Relaxed crystal structures

Li2PNS2 (Cmc21), relaxed in r2SCAN:
{"group": "Cmc2_1", "cell": {"a": 11.84, "b": 6.443, "c": 4.954}, "sites": [["Li", "8b", 0.1389, 0.3125, 0.91], ["P", "4a", 0, 0.1216, 0.4943], ["S", "8b", 0.1417, 0.2889, 0.4029], ["N", "4a", 0, 0.0967, 0.8261]]}

Li2Be2AsP (P4/nmm), relaxed in r2SCAN:
{"group": "P4/nmm", "origin": 2, "cell": {"a": 3.675, "c": 12.191}, "sites": [["Li", "2c", 0.25, 0.25, 0.8293], ["Li", "2c", 0.25, 0.25, 0.3188], ["Be", "2a", 0.75, 0.25, 0], ["Be", "2b", 0.75, 0.25, 0.5], ["P", "2c", 0.25, 0.25, 0.1057], ["As", "2c", 0.25, 0.25, 0.6139]]}

Li2BePCl (P4/nmm), relaxed in r2SCAN:
{"group": "P4/nmm", "origin": 2, "cell": {"a": 3.606, "c": 11.231}, "sites": [["Li", "2c", 0.25, 0.25, 0.82], ["Li", "2c", 0.25, 0.25, 0.3706], ["Be", "2a", 0.75, 0.25, 0], ["P", "2c", 0.25, 0.25, 0.1171], ["Cl", "2c", 0.25, 0.25, 0.6118]]}

Li2BeZnP2 (P4/nmm), relaxed in r2SCAN:
{"group": "P4/nmm", "origin": 2, "cell": {"a": 3.764, "c": 12.293}, "sites": [["Li", "2c", 0.25, 0.25, 0.832], ["Li", "2c", 0.25, 0.25, 0.3121], ["Be", "2a", 0.75, 0.25, 0], ["Zn", "2b", 0.75, 0.25, 0.5], ["P", "2c", 0.25, 0.25, 0.1026], ["P", "2c", 0.25, 0.25, 0.6254]]}

Li4Be2P2S (I4/mmm), relaxed in r2SCAN:
{"group": "I4/mmm", "cell": {"a": 3.824, "c": 17.166}, "sites": [["Li", "8g", 0, 0.5, 0.0845], ["Be", "4d", 0, 0.5, 0.25], ["P", "4e", 0, 0, 0.3201], ["S", "2a", 0, 0, 0]]}
